Relaxed surfaces of MoS2 (P63/mmc)

Miller indices refer to the conventional cell with roughly a = 3.2 Å, c = 12.3 Å. A slab's termination, or an adsorbate's site, needn't be the most stable one. Unless it was free, the lattice is the bulk crystal's, which may come from another functional.

A (0001) slab with CO added as an adsorbate (1 C, 8 Mo, 1 O and 16 S atoms), relaxed in r2SCAN+rVV10 with the first 12 atoms held:
26
Lattice="6.3461 0 0 -3.173 5.4959 0 0 0 23.9089" pbc="T T F"
S 0 1.832 6.04
S 3.173 1.832 6.04
S -1.587 4.58 6.04
S 1.587 4.58 6.04
Mo 1.587 0.916 7.596
Mo 4.76 0.916 7.596
Mo 0 3.664 7.596
Mo 3.173 3.664 7.596
S 0 1.832 9.151
S 3.173 1.832 9.151
S -1.587 4.58 9.151
S 1.587 4.58 9.151
S 1.586 0.915 12.269
S 4.757 0.915 12.269
S -0.001 3.664 12.268
S 3.172 3.663 12.27
Mo -0.001 1.833 13.823
Mo 3.172 1.832 13.826
Mo -1.588 4.579 13.825
Mo 1.585 4.579 13.825
S 1.582 0.915 15.379
S 4.761 0.915 15.379
S -0.001 3.663 15.382
S 3.172 3.664 15.382
C 3.169 0.824 18.509
O 3.172 1.942 18.655

A (0001) slab (8 Mo and 16 S atoms), relaxed in HSE06+D4 with the first 12 atoms held:
24
Lattice="6.3461 0 0 -3.173 5.4959 0 0 0 23.9089" pbc="T T F"
S 0 1.832 6.04
S 3.173 1.832 6.04
S -1.587 4.58 6.04
S 1.587 4.58 6.04
Mo 1.587 0.916 7.596
Mo 4.76 0.916 7.596
Mo 0 3.664 7.596
Mo 3.173 3.664 7.596
S 0 1.832 9.151
S 3.173 1.832 9.151
S -1.587 4.58 9.151
S 1.587 4.58 9.151
S 1.587 0.916 12.152
S 4.76 0.916 12.152
S 0 3.664 12.152
S 3.173 3.664 12.152
Mo 0 1.832 13.686
Mo 3.173 1.832 13.686
Mo -1.587 4.58 13.686
Mo 1.587 4.58 13.686
S 1.587 0.916 15.221
S 4.76 0.916 15.221
S 0 3.664 15.221
S 3.173 3.664 15.221

A (0001) slab with CO added as an adsorbate (1 C, 8 Mo, 1 O and 16 S atoms), relaxed in HSE06+D4 with the first 12 atoms held:
26
Lattice="6.3461 0 0 -3.173 5.4959 0 0 0 23.9089" pbc="T T F"
S 0 1.832 6.04
S 3.173 1.832 6.04
S -1.587 4.58 6.04
S 1.587 4.58 6.04
Mo 1.587 0.916 7.596
Mo 4.76 0.916 7.596
Mo 0 3.664 7.596
Mo 3.173 3.664 7.596
S 0 1.832 9.151
S 3.173 1.832 9.151
S -1.587 4.58 9.151
S 1.587 4.58 9.151
S 1.586 0.901 12.139
S 4.757 0.902 12.141
S -0.001 3.649 12.139
S 3.172 3.65 12.142
Mo -0.001 1.817 13.673
Mo 3.171 1.818 13.675
Mo -1.586 4.565 13.675
Mo 1.584 4.565 13.674
S 1.583 0.901 15.209
S 4.76 0.901 15.207
S -0.001 3.647 15.211
S 3.172 3.651 15.209
C 3.164 0.926 18.369
O 3.163 2.037 18.529

A (0001) slab (2 Mo and 4 S atoms), relaxed in RPBE:
6
Lattice="3.173 0 0 -1.5865 2.7479 0 0 0 23.9274" pbc="T T F"
S 1.587 0.916 6.093
Mo 0 1.832 7.669
S 1.587 0.916 9.245
S 0 1.832 14.682
Mo 1.587 0.916 16.258
S 0 1.832 17.834

A (0001) slab with H added as an adsorbate (1 H, 6 Mo and 12 S atoms, net moment 1 μB), relaxed in RPBE with the first 9 atoms held:
19
Lattice="0 5.4959 0 -4.7596 2.7479 0 0 0 23.9274" pbc="T T F"
S -1.587 0.916 4.843
S -3.173 3.664 4.843
S 0 3.664 4.843
Mo -3.173 1.832 6.419
Mo 0 1.832 6.419
Mo -1.587 4.58 6.419
S -1.587 0.916 7.995
S -3.173 3.664 7.995
S 0 3.664 7.995
S -0.515 1.627 13.402
S -2.124 4.413 13.402
S -3.674 7.156 13.446
Mo -0.537 3.472 14.927
Mo -3.668 3.5 15.02
Mo -2.078 6.242 15.02
S -0.485 1.689 16.564
S -2.055 4.408 16.564
S -3.561 7.221 16.73
H -2.667 2.241 17.684

A (0001) slab with H added as an adsorbate (1 H, 6 Mo and 12 S atoms, net moment 1 μB), relaxed in RPBE with the first 9 atoms held:
19
Lattice="0 5.4959 0 -4.7596 2.7479 0 0 0 23.9274" pbc="T T F"
S -1.587 0.916 4.843
S -3.173 3.664 4.843
S 0 3.664 4.843
Mo -3.173 1.832 6.419
Mo 0 1.832 6.419
Mo -1.587 4.58 6.419
S -1.587 0.916 7.995
S -3.173 3.664 7.995
S 0 3.664 7.995
S -3.173 2.002 13.437
S -0.033 2.038 13.368
S -1.554 4.785 13.368
Mo -3.173 3.888 14.879
Mo -1.576 1.07 14.998
Mo -0.011 3.819 14.997
S -4.758 4.702 16.539
S -1.589 4.701 16.539
S -3.172 7.126 16.857
H -3.175 2.983 17.051

A (0001) slab with H added as an adsorbate (1 H, 6 Mo and 12 S atoms, net moment 1 μB), relaxed in RPBE with the first 9 atoms held:
19
Lattice="0 5.4959 0 -4.7596 2.7479 0 0 0 23.9274" pbc="T T F"
S -1.587 0.916 4.843
S -3.173 3.664 4.843
S 0 3.664 4.843
Mo -3.173 1.832 6.419
Mo 0 1.832 6.419
Mo -1.587 4.58 6.419
S -1.587 0.916 7.995
S -3.173 3.664 7.995
S 0 3.664 7.995
S -3.138 1.848 13.401
S -4.736 4.615 13.401
S -1.562 4.603 13.355
H -4.691 2.795 15
Mo -3.069 3.733 15
Mo -0.009 3.676 15
Mo -1.587 6.411 15
S -3.138 1.849 16.598
S -4.736 4.615 16.599
S -1.563 4.603 16.644

A (0001) slab (6 Mo and 12 S atoms), relaxed in RPBE with the first 9 atoms held:
18
Lattice="0 5.4959 0 -4.7596 2.7479 0 0 0 23.9274" pbc="T T F"
S -1.587 0.916 4.843
S -3.173 3.664 4.843
S 0 3.664 4.843
Mo -3.173 1.832 6.419
Mo 0 1.832 6.419
Mo -1.587 4.58 6.419
S -1.587 0.916 7.995
S -3.173 3.664 7.995
S 0 3.664 7.995
S -0.55 1.642 13.442
S -2.137 4.39 13.442
S -3.723 7.138 13.442
Mo -3.723 3.474 15.019
Mo -0.55 3.474 15.019
Mo -2.136 6.221 15.019
S -0.55 1.642 16.596
S -2.136 4.39 16.596
S -3.723 7.137 16.596
